Relaxed surfaces of TlTi2Te2O (P4/mmm)

Miller indices refer to the conventional cell with roughly a = 4.1 Å, c = 8.4 Å. A slab's termination, or an adsorbate's site, needn't be the most stable one. Unless it was free, the lattice is the bulk crystal's, which may come from another functional.

A (001) slab (8 O, 16 Te, 16 Ti and 8 Tl atoms), relaxed in r2SCAN with the first 12 atoms held:
48
Lattice="5.7577 0 0 0 11.7572 0 0 0 31.4112" pbc="T T F"
Te 0 0 13.532
Te 0 5.879 13.532
Te 2.879 2.939 13.553
Te 2.879 8.818 13.553
Tl 2.879 0 15.706
Tl 0 2.939 15.706
Tl 2.879 5.879 15.706
Tl 0 8.818 15.706
Te 0 0 17.88
Te 2.879 2.939 17.859
Te 0 5.879 17.88
Te 2.879 8.818 17.859
Tl 0 2.939 7.898
Tl 0 8.818 7.898
Te 0 0 9.525
Te 2.879 2.939 9.508
Te 0 5.879 9.525
Te 2.879 8.818 9.508
Ti 1.454 1.485 11.529
Ti 4.304 1.485 11.529
O 0 2.939 11.513
Ti 1.454 4.394 11.529
Ti 4.304 4.394 11.529
Ti 1.454 7.363 11.529
Ti 4.304 7.363 11.529
O 0 8.818 11.513
Ti 1.454 10.272 11.529
Ti 4.304 10.272 11.529
O 2.879 0 11.55
O 2.879 5.879 11.55
O 2.879 0 19.901
Ti 1.445 1.494 19.881
Ti 4.313 1.494 19.881
O 0 2.939 19.862
Ti 1.445 4.384 19.881
Ti 4.313 4.384 19.881
O 2.879 5.879 19.901
Ti 1.445 7.373 19.881
Ti 4.313 7.373 19.881
O 0 8.818 19.862
Ti 1.445 10.263 19.881
Ti 4.313 10.263 19.881
Te 0 0 21.879
Te 2.879 2.939 21.908
Te 0 5.879 21.879
Te 2.879 8.818 21.908
Tl 2.879 0 23.501
Tl 2.879 5.879 23.501

A (101) slab (12 O, 24 Te, 24 Ti and 12 Tl atoms), relaxed in r2SCAN with the first 24 atoms held:
72
Lattice="10.1473 0 0 -3.6133 15.1044 0 0 0 24.8421" pbc="T T F"
Te 3.58 3.121 11.04
Te 5.23 6.889 11.05
Te 6.847 10.673 11.04
Te -1.65 14.441 11.05
Ti 4.437 0.535 11.941
Tl 0.173 2.399 11.935
Ti 6.057 4.264 11.928
Tl 1.807 6.175 11.935
Ti 7.704 8.087 11.941
Tl 3.44 9.952 11.935
Ti -0.823 11.816 11.928
Tl 5.074 13.728 11.935
Te 6.914 1.678 12.829
Te 8.53 5.462 12.82
Te 0.034 9.23 12.829
Te 1.65 13.014 12.82
O 3.613 0.911 13.78
Ti 4.437 2.788 13.758
O 5.247 4.687 13.78
Ti 6.057 6.587 13.802
O 6.88 8.463 13.78
Ti -2.444 10.34 13.758
O -1.633 12.239 13.78
Ti -0.823 14.139 13.802
Te 5.507 2.302 7.247
Te -1.373 9.854 7.247
Te 7.162 6.006 7.251
Te 0.281 13.558 7.251
Tl 2.403 1.34 8.233
Tl 4.014 5.183 8.204
Tl 5.67 8.893 8.233
Tl -2.866 12.735 8.204
Ti -0.756 7.342 8.42
Ti 2.511 14.894 8.42
Ti 7.725 3.496 8.46
Ti 0.844 11.049 8.46
Te 0.077 4.688 9.039
Te 3.344 12.24 9.039
Te 8.633 0.936 9.084
Te 1.753 8.489 9.084
O 5.267 0.127 10.124
Ti 6.106 1.99 10.081
O 6.905 3.891 10.119
Ti 7.754 5.775 10.065
O -1.614 7.68 10.124
Ti -0.774 9.542 10.081
O 0.025 11.444 10.119
Ti 0.873 13.327 10.065
Te 0.301 0.148 14.812
Te 1.952 3.912 14.808
Te 3.568 7.701 14.812
Te 5.219 11.464 14.808
Tl 8.501 3.279 15.422
Tl 0.013 7.035 15.419
Tl 1.621 10.831 15.422
Tl 3.28 14.587 15.419
Ti 2.843 1.288 15.647
Ti 4.48 5.069 15.641
Ti 6.109 8.841 15.647
Ti -2.401 12.621 15.641
Te 5.335 2.441 16.514
Te 6.983 6.221 16.534
Te -1.545 9.993 16.514
Te 0.102 13.773 16.534
Ti 4.605 7.321 17.33
Ti -2.275 14.873 17.33
Ti 2.972 3.572 17.353
Ti 6.239 11.124 17.353
O 2.051 1.62 17.462
O 3.701 5.446 17.473
O 5.318 9.172 17.462
O 6.968 12.998 17.473

A (112) slab (12 O, 24 Te, 24 Ti and 12 Tl atoms, net moment 0.1 μB), relaxed in r2SCAN with the first 28 atoms held:
72
Lattice="10.1473 0 0 0 11.7572 0 0 0 28.9232" pbc="T T F"
Tl 8.687 0 12.091
O 3.613 2.939 12.091
Tl 8.687 5.879 12.091
O 3.613 8.818 12.091
Te 5.263 0 13.228
Te 5.263 5.879 13.228
Ti 2.79 1.492 13.286
Te 0.313 2.939 13.313
Ti 2.79 4.386 13.286
Ti 2.79 7.371 13.286
Te 0.313 8.818 13.313
Ti 2.79 10.265 13.286
O 1.98 0 14.462
Tl 7.053 2.939 14.462
O 1.98 5.879 14.462
Tl 7.053 8.818 14.462
Ti 1.17 1.492 15.637
Te 3.647 2.939 15.61
Ti 1.17 4.386 15.637
Ti 1.17 7.371 15.637
Te 3.647 8.818 15.61
Ti 1.17 10.265 15.637
Te 8.844 0 15.695
Te 8.844 5.879 15.695
Tl 5.42 0 16.832
O 0.346 2.939 16.832
Tl 5.42 5.879 16.832
O 0.346 8.818 16.832
Te 7.302 0.043 6.867
Te 7.442 5.798 6.984
Tl 8.938 2.884 7.844
Tl 1.262 10.991 7.762
Tl 8.749 8.957 7.879
Te 3.685 2.946 8.437
Te 3.753 8.78 8.432
Ti 5.979 1.491 8.693
Ti 5.99 4.377 8.717
Ti 6.094 7.36 8.717
Ti 6.035 10.265 8.706
O 5.288 0.003 9.766
O 5.309 5.874 9.77
Ti 4.395 1.491 10.927
Te 6.971 2.932 10.859
Ti 4.39 4.4 10.937
Te 1.982 5.88 10.947
Ti 4.41 7.357 10.921
Te 6.954 8.829 10.914
Ti 4.411 10.274 10.926
Te 1.97 11.754 10.928
Te 7.194 2.811 17.807
Te 7.179 8.736 17.789
Te 2.033 0.025 17.935
Te 2.03 5.922 17.926
Ti 9.798 4.448 17.987
Ti 9.799 10.317 17.987
Ti 9.714 1.592 18.177
Ti 9.681 7.497 18.183
O 8.856 5.817 19.216
Tl 3.865 8.871 19.24
O 8.894 11.682 19.226
Tl 4.002 2.492 19.493
Ti 7.497 7.019 19.912
Ti 7.565 1.13 19.963
Ti 8.192 3.916 20.076
Ti 8.219 9.771 20.07
Te 0.682 3.051 20.309
Te 0.683 8.913 20.307
Te 5.579 5.285 20.489
Te 5.687 11.175 20.633
O 7.627 2.463 21.13
O 7.605 8.312 21.106
Tl 2.177 5.883 21.199

A (112) slab (20 O, 40 Te, 40 Ti and 20 Tl atoms, net moment 0.2 μB), relaxed in r2SCAN with the first 28 atoms held:
120
Lattice="10.1473 0 0 0 11.7572 0 0 0 38.4054" pbc="T T F"
Tl 5.42 0 16.832
O 0.346 2.939 16.832
Tl 5.42 5.879 16.832
O 0.346 8.818 16.832
Te 1.996 0 17.969
Ti 9.67 1.492 18.027
Ti 9.67 4.386 18.027
Te 1.996 5.879 17.969
Ti 9.67 7.371 18.027
Ti 9.67 10.265 18.027
Te 7.193 2.939 18.054
Te 7.193 8.818 18.054
O 8.86 0 19.203
Tl 3.786 2.939 19.203
O 8.86 5.879 19.203
Tl 3.786 8.818 19.203
Te 5.577 0 20.436
Ti 8.05 1.492 20.378
Te 0.38 2.939 20.352
Ti 8.05 4.386 20.378
Te 5.577 5.879 20.436
Ti 8.05 7.371 20.378
Te 0.38 8.818 20.352
Ti 8.05 10.265 20.378
Tl 2.153 0 21.573
O 7.227 2.939 21.573
Tl 2.153 5.879 21.573
O 7.227 8.818 21.573
Te 7.518 0.05 7.024
Te 7.608 5.783 7.099
Tl 1.33 10.935 7.737
Tl 8.867 8.91 7.984
Tl 9.104 2.905 8.058
Te 3.889 8.78 8.441
Te 3.804 2.947 8.454
Ti 6.088 1.49 8.776
Ti 6.103 4.375 8.797
Ti 6.218 7.358 8.798
Ti 6.159 10.261 8.795
O 5.361 0.003 9.817
O 5.394 5.872 9.826
Te 2.051 5.88 10.905
Te 2.025 11.755 10.895
Ti 4.446 1.498 10.964
Te 7.019 2.926 10.965
Ti 4.453 4.389 10.976
Ti 4.481 7.36 10.951
Te 7.006 8.829 11.02
Ti 4.468 10.274 10.957
Tl 9.03 5.884 12.039
O 3.625 2.94 12.117
O 3.637 8.817 12.095
Tl 8.956 11.745 12.114
Te 5.268 0.006 13.263
Ti 2.786 1.483 13.289
Te 0.331 2.943 13.303
Ti 2.793 4.406 13.281
Te 5.28 5.876 13.269
Ti 2.8 7.357 13.273
Te 0.339 8.814 13.298
Ti 2.793 10.271 13.276
O 1.967 -0.001 14.442
Tl 7.119 2.954 14.531
O 1.981 5.88 14.453
Tl 7.124 8.804 14.545
Ti 1.169 1.492 15.641
Te 3.645 2.934 15.607
Ti 1.174 4.385 15.64
Ti 1.179 7.373 15.636
Te 3.649 8.822 15.602
Ti 1.174 10.263 15.636
Te 8.847 -0.001 15.69
Te 8.852 5.88 15.688
Te 8.875 0.003 22.707
Te 8.873 5.881 22.705
Ti 6.401 1.493 22.778
Te 3.931 2.945 22.823
Ti 6.411 4.389 22.772
Ti 6.399 7.368 22.77
Te 3.93 8.829 22.808
Ti 6.408 10.269 22.761
Tl 0.423 2.953 23.842
Tl 0.438 8.789 23.835
O 5.595 0.01 23.942
O 5.596 5.889 23.953
Te 7.258 2.938 25.098
Ti 4.809 4.404 25.124
Ti 4.79 7.394 25.144
Te 7.261 8.823 25.071
Ti 4.809 10.3 25.12
Te 2.352 0.025 25.229
Ti 4.798 1.498 25.168
Te 2.348 5.903 25.227
O 3.992 2.971 26.345
O 3.996 8.852 26.331
Tl 9.015 11.644 26.559
Tl 9.001 5.73 26.693
Te 0.678 2.802 27.294
Te 0.675 8.738 27.283
Te 5.658 0.025 27.444
Te 5.666 5.943 27.425
Ti 3.292 4.46 27.494
Ti 3.259 10.319 27.492
Ti 3.198 1.608 27.686
Ti 3.162 7.485 27.666
O 2.34 5.801 28.73
Tl 7.419 8.89 28.726
O 2.364 11.688 28.74
Tl 7.619 2.502 28.996
Ti 0.986 7.014 29.428
Ti 1.033 1.136 29.461
Ti 1.694 3.904 29.565
Ti 1.647 9.797 29.58
Te 4.327 3.055 29.824
Te 4.261 8.908 29.826
Te 9.233 5.257 30.068
Te 9.308 11.166 30.162
O 1.123 2.462 30.631
O 1.067 8.324 30.609
Tl 5.791 5.89 30.701

A (001) slab (8 O, 16 Te, 16 Ti and 8 Tl atoms), relaxed in r2SCAN:
48
Lattice="5.7577 0 0 0 11.7572 0 0 0 31.4112" pbc="T T F"
Tl 0 2.709 7.887
Tl 2.879 6.085 7.909
Te 2.879 2.925 9.489
Te 0 5.885 9.51
Te 2.879 8.864 9.513
Te 0 11.724 9.541
Ti 1.444 1.476 11.528
Ti 4.313 1.476 11.528
O 0 2.937 11.506
Ti 1.45 4.389 11.538
Ti 4.308 4.389 11.538
O 2.879 5.879 11.498
Ti 1.455 7.384 11.517
Ti 4.303 7.384 11.517
O 0 8.824 11.548
Ti 1.449 10.271 11.528
Ti 4.309 10.271 11.528
O 2.879 0.001 11.554
Te 0 0.01 13.54
Te 0 5.877 13.519
Te 2.879 2.945 13.552
Te 2.879 8.808 13.552
Tl 0 2.942 15.706
Tl 2.879 5.876 15.704
Tl 0 8.82 15.705
Tl 2.879 11.755 15.708
Te 2.879 2.929 17.859
Te 0 5.888 17.871
Te 2.879 8.824 17.859
Te 0 11.756 17.892
O 2.879 0 19.914
Ti 1.454 1.506 19.894
Ti 4.303 1.506 19.894
O 0 2.945 19.863
Ti 1.449 4.392 19.883
Ti 4.308 4.392 19.883
O 2.879 5.88 19.857
Ti 1.444 7.354 19.883
Ti 4.313 7.354 19.883
O 0 8.816 19.906
Ti 1.449 10.268 19.873
Ti 4.308 10.268 19.873
Te 0 0.007 21.901
Te 2.879 2.985 21.899
Te 0 5.845 21.87
Te 2.879 8.804 21.923
Tl 2.879 0.206 23.502
Tl 0 8.587 23.524
